Relaxed structures from a DFT study of gaseous Ge(vinyl)2; name: divinylgermanium

They can include metastable forms and fragments. An ion may have rearranged or come apart. Learned potentials proposed many of the starting structures.

The neutral form of Ge(vinyl)2 (4 C, 1 Ge and 6 H atoms, singlet), relaxed in ωB97X-D3(BJ):
11
pbc="F F F"
Ge 0.451 0.857 -0.328
C -2.144 0.812 -1.507
C -1.335 0.123 -0.698
H -1.826 1.754 -1.95
H -3.148 0.479 -1.766
H -1.698 -0.815 -0.28
C 2.338 -0.445 1.366
C 1.105 -0.561 0.866
H 2.778 -1.182 2.035
H 2.964 0.412 1.123
H 0.516 -1.436 1.14

The cation of Ge(vinyl)2 (4 C, 1 Ge and 6 H atoms, charge +1, doublet), relaxed in ωB97X-D3(BJ):
11
pbc="F F F"
Ge 0.291 -0.287 -0.378
C -2.012 -1.904 -0.574
C -1.475 -0.843 0.035
H -1.475 -2.486 -1.317
H -3.023 -2.229 -0.344
H -2.021 -0.266 0.778
C 2.346 1.574 0.139
C 1.099 1.214 0.453
H 2.944 1.037 -0.591
H 2.817 2.432 0.611
H 0.507 1.759 1.187

The anion of Ge(vinyl)2 (4 C, 1 Ge and 6 H atoms, charge -1, doublet), relaxed in ωB97X-D3(BJ):
11
pbc="F F F"
Ge 0.533 1.011 -0.39
C -2.213 0.764 -1.513
C -1.259 0.231 -0.728
H -2.047 1.704 -2.039
H -3.187 0.297 -1.666
H -1.516 -0.718 -0.242
C 2.348 -0.512 1.411
C 1.145 -0.441 0.814
H 2.64 -1.333 2.069
H 3.097 0.266 1.261
H 0.458 -1.269 1.025
